Relaxed surfaces of Ca2SeS (R3m)

Miller indices refer to the conventional cell with roughly a = 4.1 Å, c = 61.1 Å. A slab's termination, or an adsorbate's site, needn't be the most stable one. Unless it was free, the lattice is the bulk crystal's, which may come from another functional.

A (01-18) slab (24 Ca, 12 S and 12 Se atoms), relaxed in r2SCAN+rVV10 with the first 18 atoms held:
48
Lattice="4.0735 0 0 0 22.4258 0 0 0 28.2641" pbc="T T F"
Ca 0 12.582 11.804
S 2.037 10.618 12.192
Ca 0 19.761 12.531
Ca 0 8.654 12.58
S 2.037 6.689 12.967
Ca 0 4.727 13.356
Se 2.037 2.655 13.694
Se 0 17.149 13.915
Ca 0 0.588 14.034
Ca 2.037 15.027 14.23
Se 2.037 20.893 14.349
S 0 13.067 14.619
Ca 2.037 11.102 15.006
S 0 9.138 15.394
Ca 2.037 18.281 15.733
Ca 2.037 7.174 15.782
S 0 5.209 16.17
Ca 2.037 3.247 16.558
Se 0 19.889 7.568
Ca 2.037 17.864 7.888
S 0 15.879 8.27
Ca 2.037 13.99 8.725
S 0 12.025 9.026
Ca 2.037 21.007 9.218
Ca 2.037 10.113 9.474
S 0 8.155 9.78
Ca 2.037 6.255 10.205
Se 0 4.18 10.399
Se 2.037 18.577 10.799
Se 0 0.04 10.941
Ca 2.037 2.186 10.878
Ca 0 16.478 11.015
S 2.037 14.527 11.478
Se 0 1.181 16.868
Ca 0 13.46 17.349
Se 2.037 15.596 17.313
Ca 2.037 21.553 17.317
Se 0 19.463 17.5
S 2.037 11.579 17.806
Ca 0 9.61 18.12
S 2.037 7.694 18.58
Ca 0 5.719 18.891
Ca 0 17.022 19.047
S 2.037 3.79 19.342
Ca 0 1.814 19.689
Se 2.037 22.227 20.202
Ca 0 20.119 20.476
Se 2.037 18.093 20.726

A (11-20) slab (36 Ca, 18 S and 18 Se atoms), relaxed in r2SCAN+rVV10:
72
Lattice="7.0555 0 0 2.3518 20.3572 0 0 0 25.2038" pbc="T T F"
Se 5.059 1.684 7.396
Se 2.034 5.455 7.365
Se 4.525 8.977 7.361
Ca 6.828 7.251 7.62
S 6.978 12.298 7.594
S 2.394 15.492 7.625
S 4.882 18.676 7.619
Ca 2.196 10.689 7.684
Ca 2.626 20.269 7.739
Ca 7.069 3.58 7.799
Ca 4.684 13.889 7.786
Ca 7.16 17.09 7.795
Ca 3.546 3.597 9.245
Ca 3.369 7.188 9.334
Ca 3.715 0.014 9.433
Ca 5.764 10.623 9.432
Se 5.757 5.421 9.529
Se 1.045 8.902 9.533
Ca 8.217 13.868 9.516
Ca 3.614 17.105 9.527
Se 1.33 1.792 9.578
S 3.459 12.232 9.578
S 5.915 15.486 9.624
S 8.363 18.742 9.603
Se 4.78 1.843 11.525
Se 2.314 5.378 11.507
Se 4.6 8.862 11.534
Ca 6.967 7.162 11.645
Ca 2.263 10.605 11.649
S 6.998 12.216 11.593
S 2.38 15.489 11.61
S 4.805 18.777 11.589
Ca 0.11 0.027 11.663
Ca 7.073 3.608 11.692
Ca 4.688 13.849 11.66
Ca 7.124 17.132 11.664
Ca 3.638 0.027 13.541
Ca 3.546 3.608 13.512
Ca 8.216 13.849 13.543
Ca 3.597 17.132 13.54
Ca 3.439 7.162 13.559
Ca 5.791 10.605 13.555
S 3.471 12.216 13.611
S 5.908 15.489 13.594
S 8.333 18.777 13.615
Se 1.252 1.843 13.678
Se 5.842 5.378 13.697
Se 1.072 8.862 13.67
Se 4.858 1.792 15.626
S 6.987 12.232 15.626
S 2.387 15.486 15.58
S 4.835 18.742 15.601
Se 2.23 5.421 15.675
Se 4.573 8.902 15.67
Ca 4.689 13.868 15.688
Ca 7.142 17.105 15.676
Ca 0.188 0.014 15.771
Ca 2.237 10.623 15.772
Ca 6.897 7.188 15.87
Ca 7.074 3.597 15.959
Ca 3.541 3.58 17.405
Ca 8.212 13.889 17.418
Ca 3.632 17.09 17.409
Ca 5.723 10.689 17.519
Ca 6.154 20.269 17.465
Ca 3.3 7.251 17.583
S 3.45 12.298 17.61
S 5.921 15.492 17.579
S 8.409 18.676 17.585
Se 1.531 1.684 17.807
Se 5.562 5.455 17.839
Se 8.053 8.977 17.843

A (0 1 -1 11) slab (48 Ca, 24 S and 24 Se atoms), relaxed in r2SCAN+rVV10 with the first 46 atoms held:
96
Lattice="8.147 0 0 2.0368 24.1192 0 0 0 26.9301" pbc="T T F"
Ca 2.037 20.336 11.543
Ca 6.11 20.336 11.543
Se 4.074 22.481 11.512
Se 8.147 22.481 11.512
S 4.074 18.341 11.669
S 8.147 18.341 11.669
Ca 2.037 16.342 11.792
Ca 6.11 16.342 11.792
S 4.074 14.344 11.915
S 8.147 14.344 11.915
Ca 2.037 12.346 12.039
Ca 6.11 12.346 12.039
S 4.074 10.347 12.162
S 8.147 10.347 12.162
Se 4.074 6.252 12.346
Se 8.147 6.252 12.346
Ca 2.037 8.351 12.286
Ca 6.11 8.351 12.286
Se 4.074 2.015 12.44
Se 8.147 2.015 12.44
Ca 2.037 4.159 12.409
Ca 6.11 4.159 12.409
Ca 2.037 23.361 13.465
Ca 6.11 23.361 13.465
Ca 4.074 18.444 14.52
Ca 8.147 18.444 14.52
Se 2.037 20.589 14.49
Se 6.11 20.589 14.49
S 2.037 16.449 14.646
S 6.11 16.449 14.646
Ca 4.074 14.45 14.769
Ca 8.147 14.45 14.769
S 2.037 12.452 14.893
S 6.11 12.452 14.893
Ca 4.074 10.454 15.016
Ca 8.147 10.454 15.016
S 2.037 8.455 15.139
S 6.11 8.455 15.139
Se 2.037 4.36 15.324
Se 6.11 4.36 15.324
Ca 4.074 6.459 15.264
Ca 8.147 6.459 15.264
Se 2.037 0.123 15.418
Se 6.11 0.123 15.418
Ca 4.074 2.267 15.387
Ca 8.147 2.267 15.387
Ca 8.147 2.83 7.89
Se 4.073 0.094 8.494
Se 8.147 0.176 8.502
Ca 4.12 22.143 8.644
Ca 8.1 22.143 8.644
S 6.11 20.124 8.7
S 2.037 20.167 8.699
S 2.037 16.185 8.946
S 6.11 16.184 8.948
Ca 4.069 18.181 8.906
Ca 8.152 18.18 8.906
S 2.035 12.238 9.193
S 6.111 12.237 9.193
Ca 4.075 14.221 9.153
Ca 8.146 14.221 9.153
Se 2.004 4.055 9.344
Se 6.143 4.055 9.345
Se 2.049 8.21 9.271
Se 6.098 8.21 9.27
Ca 4.073 6.099 9.448
Ca 4.073 10.289 9.37
Ca 8.147 10.286 9.368
Ca 8.147 6.199 9.534
Ca 2.134 1.116 10.395
Ca 6.013 1.116 10.395
Ca 3.98 21.481 16.527
Ca 8.24 21.481 16.527
Ca 6.11 16.445 17.369
Ca 2.037 16.538 17.452
S 4.064 14.542 17.618
S 8.157 14.542 17.618
Se 4.106 18.571 17.588
Se 8.115 18.571 17.588
Ca 2.037 12.559 17.652
Ca 6.11 12.555 17.654
Ca 2.035 8.587 17.904
Ca 6.112 8.586 17.904
S 4.074 10.586 17.864
S 8.146 10.587 17.864
S 4.073 6.606 18.108
S 8.147 6.607 18.106
Ca 2.043 4.594 18.177
Ca 6.104 4.594 18.177
Ca 1.989 0.414 18.326
Ca 6.158 0.414 18.326
Se 4.074 2.49 18.396
Se 8.147 2.537 18.399
Se 6.11 22.415 18.424
Se 2.037 22.47 18.436
Ca 6.11 19.776 19.055

A (0 1 -1 14) slab (24 Ca, 12 S and 12 Se atoms), relaxed in r2SCAN+rVV10 with the first 24 atoms held:
48
Lattice="4.0735 0 0 0 26.181 0 0 0 24.6548" pbc="T T F"
Se 2.037 7.439 10.253
Ca 0 9.572 10.466
Se 2.037 11.659 10.642
Ca 0 13.751 10.821
S 2.037 15.749 10.924
Ca 2.037 4.567 10.956
Ca 0 17.749 11.029
S 2.037 19.748 11.133
Ca 0 21.747 11.238
S 2.037 23.747 11.343
Ca 0 25.743 11.445
Se 2.037 1.697 11.659
Se 0 5.22 12.996
Ca 2.037 7.354 13.209
Se 0 9.441 13.385
Ca 2.037 11.533 13.564
Ca 0 2.349 13.699
S 0 13.53 13.667
Ca 2.037 15.53 13.772
S 0 17.529 13.876
Ca 2.037 19.529 13.981
S 0 21.529 14.086
Ca 2.037 23.525 14.188
Se 0 25.659 14.402
Se 0 9.609 7.56
Ca 2.037 11.672 7.743
Se 0 13.852 7.818
Ca 2.037 15.914 8.129
S 0 17.938 8.187
Ca 0 6.899 8.33
Ca 2.037 19.901 8.375
S 0 21.944 8.392
Ca 2.037 23.908 8.579
S 0 25.967 8.608
Ca 2.037 1.758 8.761
Se 0 3.997 8.815
Se 2.037 2.902 15.837
Ca 0 5.11 15.932
Se 2.037 7.172 16.214
Ca 0 9.345 16.245
Ca 2.037 0.016 16.324
S 2.037 11.326 16.407
Ca 0 13.386 16.429
S 2.037 15.362 16.617
Ca 0 17.413 16.643
S 2.037 19.386 16.818
Ca 0 21.453 16.886
Se 2.037 23.503 17.102
